Relaxed point defects in YTiSbO6 (Pna21)

Each is one defect in a periodic cell, named by the atoms that it adds and removes. Nearby atoms may have rearranged, and its site needn't be the most stable one. Unless it was free, the lattice is the bulk crystal's, which may come from another functional.

O in place of one Ti atom (O49Sb8Ti7Y8, charge -3, atomic moments summing to 0.9 μB), loosely relaxed in r2SCAN:
72
Lattice="0 5.2248 -7.3711 0 -5.2248 -7.3711 -10.9609 0 0" pbc="T T T"
O -1.547 0.359 -12.881
O -9.665 0.906 -12.903
Y -5.986 0.332 -12.837
O -2.243 -1.969 -11.55
O -7.704 -0.708 -11.575
O -5.17 -1.354 -11.374
O -10.664 -1.345 -11.401
Ti -7.043 -2.422 -11.062
Sb -9.405 0.112 -11.141
Sb -3.985 2.394 -11.102
Ti -1.564 -0.254 -11.02
O -8.816 2.716 -10.869
O -5.512 1.255 -10.774
O -0.116 1.199 -10.737
O -3.005 0.688 -10.546
O -8.195 1.6 -10.443
O -6.767 -1.7 -9.251
Y -10.479 -2.426 -9.205
O -3.846 -2.225 -9.224
O -1.264 -0.948 -9.238
O -9.389 -0.406 -9.226
Y -4.976 -0.216 -9.225
Y -10.496 2.893 -9.184
O -3.882 2.93 -9.168
O -6.771 3.647 -9.121
O -3.226 -4.627 -7.86
O -8.745 -3.236 -7.899
O -8.742 2.005 -7.864
O -5.706 -3.907 -7.77
O -3.235 0.594 -7.848
O -0.319 -3.924 -7.657
O -5.765 1.308 -7.663
O -0.333 1.289 -7.717
Sb -7.001 -2.412 -7.45
Ti -3.908 -2.885 -7.362
Sb -1.547 -0.255 -7.427
Sb -6.993 2.858 -7.435
Sb -1.544 4.992 -7.403
Ti -9.348 -4.962 -7.344
Ti -9.364 0.264 -7.344
Ti -3.932 2.364 -7.307
O -5.236 -1.421 -7.096
O -10.735 -1.207 -7.062
O -10.745 4.012 -7.063
O -5.202 3.81 -6.972
O -2.318 -1.991 -6.884
O -7.835 -0.635 -6.938
O -2.334 3.251 -6.863
O -7.858 4.587 -6.827
O -7.077 -3.031 -5.674
O -4.121 -3.526 -5.578
O -9.723 0.956 -5.591
Y -0.455 -2.833 -5.498
Y -6.006 0.091 -5.455
O -1.598 0.344 -5.537
O -4.165 1.644 -5.527
O -7.063 2.233 -5.544
Y -0.53 2.367 -5.54
O -7.688 -0.338 -4.179
O -2.187 -2.045 -4.127
O -10.726 -1.204 -4.014
O -4.863 -1.162 -4.035
Sb -9.393 0.273 -3.751
Ti -1.584 -0.281 -3.664
Sb -3.934 2.37 -3.73
O -0.222 1.225 -3.4
O -5.672 1.404 -3.367
O -3.035 0.714 -3.161
O -8.672 2.066 -3.198
Y -5.072 -0.313 -1.882
O -1.294 -0.927 -1.844
O -9.45 -0.287 -1.823

O in place of one Ti atom (O49Sb8Ti7Y8, charge +1, atomic moments summing to 2.5 μB), loosely relaxed in r2SCAN:
72
Lattice="0 5.2248 -7.3711 0 -5.2248 -7.3711 -10.9609 0 0" pbc="T T T"
Y -5.929 0.2 -12.898
O -1.528 0.378 -12.893
O -9.498 1.013 -12.902
O -2.236 -1.96 -11.54
O -7.678 -0.619 -11.547
O -5.174 -1.361 -11.393
O -10.627 -1.292 -11.391
Sb -9.377 0.185 -11.125
Sb -3.979 2.387 -11.125
Ti -7.046 -2.392 -11.014
Ti -1.562 -0.243 -11.028
O -5.539 1.221 -10.803
O -0.084 1.242 -10.765
O -3.037 0.688 -10.566
O -8.579 2.146 -10.422
O -7.281 2.616 -10.439
O -6.784 -1.653 -9.25
O -6.999 3.454 -9.333
Y -10.494 -2.372 -9.214
O -3.888 -2.253 -9.217
O -1.272 -0.897 -9.236
O -9.329 -0.332 -9.212
Y -4.962 -0.224 -9.232
Y -10.535 2.874 -9.173
O -3.923 2.941 -9.202
O -8.741 -3.224 -7.899
O -3.253 -4.622 -7.85
O -3.259 0.609 -7.839
O -8.753 1.981 -7.832
O -5.783 -3.914 -7.731
O -0.272 -3.927 -7.666
O -5.813 1.291 -7.696
O -0.321 1.293 -7.682
Sb -7.027 -2.393 -7.478
Ti -9.362 -4.968 -7.384
Ti -3.897 -2.874 -7.356
Sb -1.555 -0.234 -7.416
Ti -3.891 2.36 -7.362
Sb -1.539 5.019 -7.414
Ti -9.394 0.236 -7.324
Sb -7.057 2.764 -7.332
O -5.336 3.794 -7.17
O -10.74 -1.2 -7.082
O -10.728 4.049 -7.061
O -5.293 -1.452 -7.043
O -2.339 -1.977 -6.889
O -2.352 3.276 -6.887
O -7.832 4.538 -6.934
O -7.854 -0.685 -6.799
O -4.196 -3.531 -5.581
O -7.266 -3.121 -5.607
O -9.702 0.956 -5.56
O -4.181 1.712 -5.557
Y -0.454 -2.815 -5.515
Y -5.885 0.163 -5.496
O -1.595 0.347 -5.523
O -7.067 2.208 -5.482
Y -0.522 2.4 -5.533
O -7.773 -0.509 -4.319
O -2.215 -2.025 -4.147
O -10.664 -1.264 -3.988
O -4.985 -1.207 -4.001
Ti -1.613 -0.28 -3.67
Sb -9.488 0.297 -3.738
Sb -3.923 2.382 -3.737
O -0.257 1.237 -3.381
O -5.697 1.397 -3.366
O -3.107 0.675 -3.175
O -8.634 2 -3.183
O -1.303 -0.899 -1.852
O -9.356 -0.337 -1.861
Y -4.952 -0.237 -1.887

O in place of one Sb atom (O49Sb7Ti8Y8, charge +1, atomic moments summing to 1.7 μB), loosely relaxed in r2SCAN:
72
Lattice="0 5.2248 -7.3711 0 -5.2248 -7.3711 -10.9609 0 0" pbc="T T T"
Y -5.908 0.143 -12.978
O -1.591 0.381 -12.884
O -9.654 0.938 -12.895
O -7.736 -0.633 -11.602
O -2.247 -2.011 -11.545
O -5.211 -1.361 -11.398
O -10.667 -1.288 -11.353
Sb -9.424 0.229 -11.089
Sb -3.931 2.382 -11.109
Ti -7.067 -2.354 -10.956
Ti -1.589 -0.268 -11.029
O -0.221 1.201 -10.754
O -5.693 1.373 -10.775
O -3.143 0.635 -10.589
O -8.593 1.947 -10.503
Y -4.934 -0.234 -9.258
Y -10.518 -2.374 -9.206
O -3.9 -2.242 -9.231
O -6.784 -1.622 -9.232
O -1.319 -0.895 -9.223
O -9.35 -0.388 -9.202
Y -10.549 2.853 -9.233
O -3.882 2.969 -9.226
O -6.71 3.261 -9.017
O -6.857 2.463 -7.977
O -3.175 -4.512 -7.888
O -8.742 -3.169 -7.848
O -3.315 0.629 -7.838
O -5.891 1.477 -7.85
O -9.06 1.989 -7.792
O -5.797 -3.878 -7.704
O -0.285 -3.905 -7.658
O -0.334 1.306 -7.661
Sb -7.02 -2.357 -7.443
Sb -1.612 -0.19 -7.413
Sb -1.528 5.019 -7.396
Ti -9.418 -4.927 -7.339
Ti -3.886 -2.825 -7.341
Ti -9.406 0.176 -7.332
Ti -3.882 2.534 -7.303
O -5.277 -1.359 -7.082
O -10.78 -1.175 -7.06
O -4.912 4.003 -7.069
O -10.734 4.056 -7.057
O -2.353 -1.941 -6.862
O -2.245 3.243 -6.881
O -7.801 -0.641 -6.84
O -7.808 4.751 -6.756
O -4.196 -3.494 -5.563
O -4.296 1.704 -5.58
O -7.075 -2.983 -5.537
Y -0.493 -2.818 -5.509
Y -6.004 0.192 -5.461
O -1.591 0.385 -5.51
O -9.587 0.911 -5.513
Y -0.427 2.388 -5.523
O -7.228 2.088 -5.398
O -2.229 -1.986 -4.154
O -10.642 -1.288 -3.984
O -7.683 -0.675 -4.015
O -5.239 -1.354 -3.926
Ti -7.059 -2.478 -3.775
Sb -3.951 2.359 -3.751
Ti -1.582 -0.229 -3.656
Sb -9.401 0.222 -3.696
O -0.204 1.201 -3.374
O -5.692 1.403 -3.335
O -3.16 0.627 -3.215
O -8.614 1.966 -3.157
O -1.309 -0.868 -1.853
O -9.333 -0.357 -1.798
Y -4.92 -0.212 -1.781

O in place of one Sb atom (O49Sb7Ti8Y8, charge +3, atomic moments summing to 1.6 μB), loosely relaxed in r2SCAN:
72
Lattice="0 5.2248 -7.3711 0 -5.2248 -7.3711 -10.9609 0 0" pbc="T T T"
Y -5.887 0.146 -12.94
O -1.569 0.384 -12.888
O -9.573 0.907 -12.937
O -7.746 -0.748 -11.653
O -2.239 -1.972 -11.518
O -10.653 -1.302 -11.376
O -5.232 -1.341 -11.363
Sb -9.397 0.196 -11.145
Sb -3.931 2.405 -11.089
Ti -1.588 -0.227 -11.025
Ti -7.067 -2.332 -10.805
O -0.172 1.192 -10.78
O -5.707 1.42 -10.703
O -3.129 0.665 -10.575
O -8.561 1.885 -10.5
Y -10.559 -2.418 -9.251
O -9.29 -0.508 -9.275
Y -10.639 2.837 -9.259
O -3.932 -2.274 -9.208
O -6.78 -1.619 -9.173
O -1.276 -0.876 -9.224
Y -4.901 -0.206 -9.22
O -3.92 3.002 -9.22
O -6.941 3.865 -9.053
O -3.192 -4.519 -7.859
O -3.259 0.615 -7.852
O -9.136 1.902 -7.899
O -7.377 3.441 -7.884
O -8.731 -3.216 -7.822
O -5.791 -3.881 -7.672
O -0.263 -3.95 -7.68
O -5.606 1.257 -7.597
O -0.26 1.285 -7.614
Ti -9.365 0.086 -7.546
Sb -7.022 -2.393 -7.378
Sb -1.577 -0.214 -7.403
Sb -1.569 4.989 -7.391
Ti -9.482 -4.921 -7.343
Ti -3.876 -2.832 -7.307
Ti -3.986 2.511 -7.312
O -10.728 -1.178 -7.058
O -4.959 4.004 -7.052
O -5.273 -1.403 -7.022
O -10.757 4.052 -7.047
O -7.738 4.476 -7.03
O -2.312 -1.963 -6.856
O -2.275 3.231 -6.893
O -7.815 -0.656 -6.844
O -4.197 -3.511 -5.526
O -7.096 -3.045 -5.494
Y -0.469 -2.825 -5.521
Y -5.936 0.191 -5.494
O -1.541 0.383 -5.52
O -9.092 1.18 -5.477
O -4.231 1.718 -5.533
O -7.926 1.818 -5.525
Y -0.571 2.474 -5.543
O -2.21 -1.975 -4.144
O -7.7 -0.677 -4.09
O -10.598 -1.261 -4.035
O -5.242 -1.335 -3.942
Ti -7.06 -2.474 -3.749
Ti -1.596 -0.227 -3.677
Sb -3.945 2.403 -3.743
Sb -9.35 0.183 -3.557
O -0.12 1.203 -3.49
O -5.765 1.439 -3.435
O -3.152 0.659 -3.223
O -8.586 1.925 -3.029
O -1.3 -0.817 -1.874
O -9.374 -0.459 -1.753
Y -4.881 -0.15 -1.792

O in place of one Sb atom (O49Sb7Ti8Y8, charge -1, atomic moments summing to 1.7 μB), loosely relaxed in r2SCAN:
72
Lattice="0 5.2248 -7.3711 0 -5.2248 -7.3711 -10.9609 0 0" pbc="T T T"
Y -5.992 0.09 -12.987
O -1.585 0.347 -12.877
O -9.699 0.962 -12.878
O -2.257 -2.013 -11.536
O -7.751 -0.608 -11.534
O -5.184 -1.334 -11.37
O -10.677 -1.29 -11.342
Ti -7.107 -2.397 -11.101
Sb -9.435 0.236 -11.095
Sb -3.955 2.372 -11.107
Ti -1.593 -0.274 -11.011
O -5.71 1.375 -10.772
O -0.239 1.204 -10.728
O -3.142 0.637 -10.579
O -8.605 1.962 -10.483
Y -4.985 -0.258 -9.261
Y -10.494 -2.409 -9.188
O -3.891 -2.245 -9.212
O -6.773 -1.625 -9.223
O -1.325 -0.93 -9.22
O -9.391 -0.346 -9.182
Y -10.549 2.862 -9.208
O -3.873 2.978 -9.229
O -6.639 3.29 -9.065
O -3.163 -4.525 -7.872
O -8.908 1.908 -7.925
O -6.737 2.568 -7.945
O -8.735 -3.158 -7.815
O -3.325 0.619 -7.849
O -5.822 1.498 -7.841
O -5.751 -3.851 -7.689
O -0.341 -3.877 -7.666
O -0.373 1.273 -7.667
Sb -7.012 -2.338 -7.46
Sb -1.631 -0.206 -7.417
Sb -1.49 5.017 -7.405
Ti -9.263 -4.98 -7.308
Ti -3.91 -2.848 -7.325
Ti -9.448 0.152 -7.302
Ti -3.874 2.525 -7.292
O -5.279 -1.341 -7.053
O -10.803 -1.209 -7.057
O -10.7 4.019 -7.057
O -4.864 4.009 -7.043
O -2.223 3.241 -6.893
O -7.742 4.826 -6.902
O -2.383 -1.939 -6.842
O -7.833 -0.638 -6.821
O -4.212 -3.525 -5.551
O -9.662 0.921 -5.552
O -4.217 1.695 -5.565
O -7.08 -2.979 -5.535
Y -0.504 -2.84 -5.518
Y -6.038 0.293 -5.47
O -1.613 0.367 -5.509
Y -0.48 2.388 -5.523
O -7.111 2.16 -5.345
O -2.249 -2 -4.153
O -7.71 -0.664 -4.051
O -10.658 -1.284 -4.01
O -5.248 -1.35 -3.943
Ti -7.061 -2.458 -3.784
Ti -1.595 -0.242 -3.666
Sb -9.423 0.24 -3.701
Sb -3.969 2.363 -3.733
O -0.244 1.204 -3.39
O -5.672 1.372 -3.313
O -3.151 0.629 -3.196
O -8.677 1.966 -3.129
O -1.307 -0.891 -1.86
O -9.392 -0.372 -1.84
Y -4.916 -0.207 -1.77

O in place of one Sb atom (O49Sb7Ti8Y8, charge -3), loosely relaxed in r2SCAN:
72
Lattice="0 5.2248 -7.3711 0 -5.2248 -7.3711 -10.9609 0 0" pbc="T T T"
Y -6.009 0.108 -12.989
O -1.601 0.366 -12.866
O -9.716 0.949 -12.87
O -2.262 -2.01 -11.534
O -7.749 -0.606 -11.532
O -10.691 -1.295 -11.363
O -5.183 -1.336 -11.373
Ti -7.11 -2.398 -11.085
Sb -9.44 0.224 -11.083
Sb -3.954 2.381 -11.115
Ti -1.594 -0.269 -11.005
O -5.696 1.373 -10.783
O -0.244 1.196 -10.714
O -3.141 0.644 -10.573
O -8.626 1.971 -10.553
Y -10.492 -2.388 -9.155
O -3.88 -2.253 -9.212
O -6.754 -1.642 -9.212
O -1.339 -0.944 -9.23
O -9.407 -0.395 -9.212
Y -4.974 -0.251 -9.238
Y -10.499 2.845 -9.163
O -3.821 3.004 -9.245
O -6.563 3.324 -9.195
O -6.815 2.318 -8.212
O -3.181 -4.544 -7.871
O -5.629 1.469 -7.851
O -8.745 -3.151 -7.791
O -3.285 0.591 -7.84
O -9.024 1.961 -7.846
O -0.357 -3.885 -7.659
O -5.766 -3.842 -7.692
O -0.412 1.28 -7.666
Sb -7.03 -2.308 -7.427
Sb -1.604 -0.238 -7.4
Ti -9.4 0.362 -7.356
Sb -1.51 5.005 -7.389
Ti -9.272 -4.98 -7.297
Ti -3.923 -2.861 -7.329
Ti -3.934 2.511 -7.321
O -5.247 -1.358 -7.053
O -10.825 -1.212 -7.058
O -10.723 4.044 -7.033
O -4.902 3.997 -7.047
O -7.779 -0.571 -6.854
O -2.247 3.247 -6.876
O -7.75 4.839 -6.887
O -2.394 -1.964 -6.834
O -4.204 -3.55 -5.551
O -4.206 1.691 -5.551
O -7.046 -2.955 -5.53
Y -0.495 -2.825 -5.527
Y -6.034 0.302 -5.516
O -1.611 0.352 -5.485
O -9.7 0.909 -5.487
Y -0.483 2.379 -5.528
O -7.111 2.159 -5.327
O -2.238 -2.008 -4.159
O -7.708 -0.643 -4.053
O -10.663 -1.295 -3.98
O -5.192 -1.32 -3.999
Ti -7.072 -2.427 -3.708
Sb -9.432 0.241 -3.689
Sb -3.967 2.358 -3.729
Ti -1.59 -0.25 -3.638
O -0.26 1.206 -3.354
O -5.672 1.373 -3.309
O -3.144 0.63 -3.183
O -8.679 1.972 -3.109
O -1.295 -0.897 -1.845
O -9.385 -0.361 -1.827
Y -4.967 -0.235 -1.767

O in place of one Sb atom (O49Sb7Ti8Y8, charge -5), loosely relaxed in r2SCAN:
72
Lattice="0 5.2248 -7.3711 0 -5.2248 -7.3711 -10.9609 0 0" pbc="T T T"
Y -6.005 0.153 -12.983
O -1.597 0.343 -12.879
O -9.744 0.934 -12.895
O -2.29 -2.01 -11.537
O -7.761 -0.618 -11.534
O -5.211 -1.352 -11.365
O -10.7 -1.291 -11.389
Ti -7.12 -2.401 -11.061
Sb -9.44 0.237 -11.099
Sb -3.983 2.37 -11.116
Ti -1.597 -0.277 -11.021
O -0.261 1.201 -10.731
O -5.706 1.392 -10.734
O -3.144 0.629 -10.595
O -8.665 1.968 -10.571
Y -10.493 -2.406 -9.157
O -3.867 -2.234 -9.228
O -6.758 -1.669 -9.189
O -1.318 -0.955 -9.249
O -9.429 -0.403 -9.234
Y -4.962 -0.266 -9.235
Y -10.425 2.843 -9.184
O -3.911 2.949 -9.243
O -3.108 -4.464 -7.939
O -3.227 0.594 -7.874
O -8.86 1.945 -7.925
O -8.755 -3.173 -7.813
O -0.365 -3.924 -7.668
O -5.746 -3.843 -7.71
O -0.35 1.28 -7.702
O -5.756 1.041 -7.632
O -5.978 2.468 -7.494
Sb -7.029 -2.342 -7.396
Sb -1.574 -0.232 -7.42
Ti -9.352 0.393 -7.385
Sb -1.543 4.956 -7.408
Ti -9.282 -4.987 -7.321
Ti -3.913 -2.87 -7.336
Ti -4.139 2.463 -7.299
O -5.228 -1.392 -7.059
O -10.816 -1.226 -7.071
O -10.716 4.012 -7.061
O -4.693 4.24 -6.958
O -7.827 -0.612 -6.894
O -2.271 3.217 -6.905
O -7.762 4.844 -6.883
O -2.375 -1.957 -6.844
O -4.176 -3.561 -5.555
Y -0.549 2.392 -5.555
O -7.02 -2.959 -5.548
Y -0.514 -2.837 -5.549
Y -6.071 0.236 -5.496
O -1.608 0.347 -5.506
O -9.754 0.97 -5.533
O -4.228 1.659 -5.517
O -7.186 2.088 -5.254
O -7.841 -0.627 -4.267
O -2.256 -2.025 -4.163
O -5.151 -1.312 -4.052
O -10.691 -1.281 -4.013
Sb -9.463 0.271 -3.743
Sb -3.991 2.339 -3.718
Ti -1.604 -0.27 -3.647
Ti -7.069 -2.3 -3.539
O -0.293 1.217 -3.373
O -5.684 1.364 -3.28
O -3.14 0.62 -3.194
O -8.721 1.988 -3.102
O -6.83 -1.459 -2.058
O -1.291 -0.933 -1.872
O -9.433 -0.324 -1.864
Y -5.037 -0.282 -1.743

O in place of one Sb atom (O49Sb7Ti8Y8, charge -7), loosely relaxed in r2SCAN:
72
Lattice="0 5.2248 -7.3711 0 -5.2248 -7.3711 -10.9609 0 0" pbc="T T T"
O -7.896 -0.339 -14.211
Y -6.01 0.023 -13.084
O -9.806 0.934 -12.863
O -1.62 0.284 -12.843
O -2.306 -2.032 -11.506
O -7.795 -0.64 -11.537
O -5.259 -1.365 -11.402
O -10.715 -1.32 -11.368
Sb -4.033 2.339 -11.157
Ti -7.131 -2.42 -11.067
Sb -9.472 0.214 -11.091
Ti -1.64 -0.301 -10.996
O -5.751 1.371 -10.783
O -0.296 1.173 -10.695
O -3.184 0.605 -10.592
O -8.7 1.944 -10.576
O -6.886 3.665 -9.453
O -3.957 2.902 -9.285
O -3.954 -2.114 -9.236
O -6.793 -1.7 -9.194
O -1.328 -0.996 -9.225
O -9.435 -0.447 -9.234
Y -10.458 2.825 -9.157
Y -10.531 -2.458 -9.128
Y -5.05 -0.147 -9.127
O -2.845 -4.066 -8.161
O -3.221 0.571 -7.855
O -8.851 1.921 -7.929
O -8.795 -3.178 -7.82
O -5.736 -3.901 -7.726
O -0.275 1.193 -7.726
O -0.38 -4.009 -7.619
O -5.584 1.211 -7.617
Ti -3.883 -2.852 -7.383
Sb -7.041 -2.389 -7.403
Sb -1.576 -0.236 -7.401
Ti -9.35 0.364 -7.402
Sb -1.75 4.846 -7.377
Ti -9.418 -4.993 -7.312
Ti -4.139 2.529 -7.267
O -3.694 4.501 -7.162
O -5.289 -1.422 -7.051
O -10.827 -1.277 -7.057
O -5.675 3.621 -7.136
O -10.766 3.984 -7.058
O -7.82 -0.632 -6.926
O -2.099 2.862 -6.924
O -2.402 -1.897 -6.758
O -4.174 -3.606 -5.594
O -7.063 -3.046 -5.581
Y -0.577 -2.877 -5.555
Y -6.03 0.32 -5.646
O -1.573 0.322 -5.481
O -9.751 0.922 -5.534
O -4.223 1.717 -5.482
Y -0.524 2.362 -5.529
O -7.214 2.099 -5.276
O -7.848 -0.652 -4.305
O -2.285 -2.055 -4.147
O -5.193 -1.333 -4.101
O -10.71 -1.322 -3.999
Sb -9.468 0.226 -3.744
Sb -4.032 2.353 -3.668
Ti -7.096 -2.335 -3.601
Ti -1.64 -0.297 -3.628
O -0.299 1.175 -3.35
O -5.708 1.347 -3.262
O -3.175 0.597 -3.226
O -8.737 1.95 -3.109
O -1.343 -0.974 -1.858
O -9.454 -0.36 -1.867
Y -5.117 -0.395 -1.684

O in place of one Sb atom (O49Sb7Ti8Y8, charge +2, atomic moments summing to 0.8 μB), loosely relaxed in r2SCAN:
72
Lattice="0 5.2248 -7.3711 0 -5.2248 -7.3711 -10.9609 0 0" pbc="T T T"
Y -5.887 0.142 -12.947
O -1.563 0.378 -12.889
O -9.584 0.885 -12.93
O -7.73 -0.695 -11.621
O -2.235 -1.982 -11.522
O -5.222 -1.346 -11.394
O -10.647 -1.292 -11.348
Sb -9.393 0.208 -11.119
Sb -3.937 2.406 -11.1
Ti -1.591 -0.238 -11.023
Ti -7.122 -2.39 -10.926
O -0.184 1.2 -10.777
O -5.703 1.412 -10.723
O -3.135 0.658 -10.584
O -8.581 1.916 -10.503
Y -10.602 2.845 -9.256
Y -10.534 -2.396 -9.221
O -3.922 -2.274 -9.224
O -6.797 -1.677 -9.234
O -1.272 -0.866 -9.216
O -9.311 -0.431 -9.22
Y -4.937 -0.235 -9.243
O -3.909 3.004 -9.231
O -6.95 3.838 -9.055
O -3.183 -4.518 -7.868
O -7.348 3.392 -7.861
O -8.739 -3.222 -7.8
O -3.261 0.612 -7.849
O -9.098 2.007 -7.829
O -0.261 -3.951 -7.673
O -5.8 -3.908 -7.679
O -5.611 1.258 -7.638
O -0.228 1.284 -7.605
Ti -9.356 0.147 -7.464
Ti -9.484 -4.933 -7.355
Sb -7.013 -2.395 -7.431
Sb -1.575 -0.192 -7.398
Sb -1.57 4.98 -7.392
Ti -3.868 -2.818 -7.319
Ti -3.982 2.504 -7.315
O -5.274 -1.41 -7.062
O -4.95 3.996 -7.06
O -10.757 4.052 -7.057
O -10.72 -1.158 -7.04
O -7.752 4.404 -7.023
O -2.301 -1.962 -6.87
O -7.811 -0.669 -6.865
O -2.263 3.213 -6.891
O -4.191 -3.505 -5.543
O -7.083 -3.023 -5.522
Y -0.467 -2.827 -5.515
Y -6.019 0.224 -5.51
O -1.534 0.402 -5.516
O -4.241 1.702 -5.549
Y -0.489 2.456 -5.523
O -9.144 1.19 -5.431
O -7.787 1.76 -5.38
O -2.215 -1.975 -4.157
O -7.711 -0.698 -4.073
O -10.613 -1.254 -4.036
O -5.254 -1.339 -3.944
Ti -7.065 -2.47 -3.771
Sb -3.956 2.388 -3.759
Ti -1.592 -0.224 -3.671
Sb -9.366 0.22 -3.617
O -0.16 1.209 -3.45
O -5.755 1.426 -3.438
O -3.152 0.651 -3.224
O -8.632 1.949 -2.983
O -1.305 -0.842 -1.87
O -9.392 -0.415 -1.781
Y -4.897 -0.161 -1.802

O in place of one Sb atom (O49Sb7Ti8Y8, charge +4, atomic moments summing to 2.4 μB), loosely relaxed in r2SCAN:
72
Lattice="0 5.2248 -7.3711 0 -5.2248 -7.3711 -10.9609 0 0" pbc="T T T"
Y -5.913 0.202 -12.864
O -1.566 0.367 -12.888
O -9.577 0.899 -12.94
O -7.741 -0.719 -11.619
O -2.252 -1.976 -11.52
O -10.66 -1.309 -11.37
O -5.236 -1.345 -11.365
Sb -9.417 0.194 -11.146
Sb -3.938 2.402 -11.08
Ti -1.598 -0.228 -11.015
Ti -7.071 -2.324 -10.809
O -0.186 1.189 -10.774
O -5.723 1.421 -10.69
O -3.147 0.659 -10.564
O -8.584 1.895 -10.471
Y -10.554 -2.413 -9.252
O -9.304 -0.477 -9.267
O -3.95 -2.313 -9.205
O -6.796 -1.636 -9.168
O -1.286 -0.892 -9.223
Y -4.928 -0.238 -9.221
Y -10.596 2.814 -9.211
O -3.941 2.997 -9.201
O -6.979 3.994 -9.043
O -8.793 1.869 -8.137
O -3.219 0.617 -7.862
O -3.254 -4.587 -7.804
O -8.738 -3.234 -7.843
O -7.099 3.596 -7.782
O -0.272 -3.955 -7.682
O -5.823 -3.895 -7.641
Ti -9.366 0.128 -7.554
O -5.621 1.264 -7.607
O -0.232 1.252 -7.598
Ti -9.502 -4.913 -7.361
Sb -7.045 -2.395 -7.368
Sb -1.528 -0.239 -7.394
Ti -3.889 2.352 -7.359
Sb -1.568 4.99 -7.393
Ti -3.895 -2.83 -7.298
O -10.711 -1.199 -7.05
O -10.763 4.01 -7.055
O -4.976 4.009 -7.055
O -5.282 -1.401 -7.03
O -7.722 4.515 -6.977
O -2.321 -1.977 -6.867
O -2.336 3.245 -6.873
O -7.841 -0.673 -6.831
O -9.111 1.222 -5.562
O -4.236 1.697 -5.559
O -7.952 1.885 -5.614
O -4.211 -3.497 -5.516
O -7.116 -3.016 -5.466
Y -0.472 -2.834 -5.506
Y -5.977 0.184 -5.496
O -1.558 0.368 -5.515
Y -0.577 2.455 -5.519
O -2.222 -1.985 -4.14
O -7.706 -0.664 -4.094
O -10.613 -1.267 -4.019
O -5.252 -1.336 -3.928
Sb -3.953 2.394 -3.757
Ti -7.066 -2.452 -3.724
Ti -1.597 -0.247 -3.672
Sb -9.366 0.184 -3.583
O -0.13 1.199 -3.49
O -5.77 1.439 -3.461
O -3.15 0.661 -3.224
O -8.591 1.926 -3.079
O -1.318 -0.849 -1.86
O -9.401 -0.436 -1.758
Y -4.891 -0.115 -1.842

O in place of one Sb atom (O49Sb7Ti8Y8, charge -2, atomic moments summing to 0.9 μB), loosely relaxed in r2SCAN:
72
Lattice="0 5.2248 -7.3711 0 -5.2248 -7.3711 -10.9609 0 0" pbc="T T T"
Y -6 0.093 -12.992
O -1.599 0.364 -12.876
O -9.709 0.948 -12.877
O -2.26 -2.015 -11.539
O -7.749 -0.613 -11.544
O -10.693 -1.296 -11.364
O -5.176 -1.336 -11.373
Ti -7.112 -2.398 -11.093
Sb -9.438 0.22 -11.089
Sb -3.955 2.371 -11.11
Ti -1.591 -0.272 -11.016
O -5.71 1.372 -10.774
O -0.238 1.196 -10.722
O -3.145 0.638 -10.58
O -8.609 1.962 -10.553
Y -4.969 -0.256 -9.255
Y -10.496 -2.391 -9.168
O -3.883 -2.25 -9.212
O -6.752 -1.629 -9.227
O -1.339 -0.929 -9.231
O -9.396 -0.406 -9.215
Y -10.486 2.847 -9.18
O -3.874 2.974 -9.231
O -6.665 3.283 -9.094
O -6.808 2.512 -7.976
O -3.174 -4.537 -7.872
O -8.943 1.933 -7.885
O -8.738 -3.151 -7.804
O -3.3 0.612 -7.844
O -5.796 1.472 -7.829
O -0.346 -3.879 -7.662
O -5.758 -3.844 -7.696
O -0.377 1.297 -7.67
Sb -7.02 -2.319 -7.456
Sb -1.598 -0.217 -7.41
Ti -9.381 0.311 -7.355
Sb -1.495 5.014 -7.399
Ti -9.265 -4.975 -7.301
Ti -3.909 -2.853 -7.329
Ti -3.891 2.512 -7.298
O -5.26 -1.347 -7.057
O -10.814 -1.196 -7.066
O -4.889 3.994 -7.052
O -10.713 4.037 -7.045
O -2.244 3.246 -6.883
O -7.739 4.839 -6.9
O -2.389 -1.946 -6.842
O -7.789 -0.594 -6.848
O -4.218 -3.535 -5.551
O -4.216 1.688 -5.562
O -7.062 -2.968 -5.544
Y -0.491 -2.824 -5.529
Y -6.043 0.289 -5.484
O -1.61 0.363 -5.497
O -9.681 0.9 -5.503
Y -0.465 2.377 -5.527
O -7.096 2.161 -5.339
O -2.25 -2.003 -4.158
O -10.664 -1.297 -3.984
O -5.234 -1.345 -3.95
O -7.706 -0.66 -4.043
Ti -7.071 -2.453 -3.775
Sb -9.431 0.236 -3.694
Sb -3.966 2.358 -3.73
Ti -1.589 -0.248 -3.646
O -0.256 1.202 -3.365
O -5.671 1.37 -3.31
O -3.152 0.623 -3.189
O -8.675 1.967 -3.122
O -1.303 -0.904 -1.851
O -9.384 -0.361 -1.83
Y -4.942 -0.224 -1.766
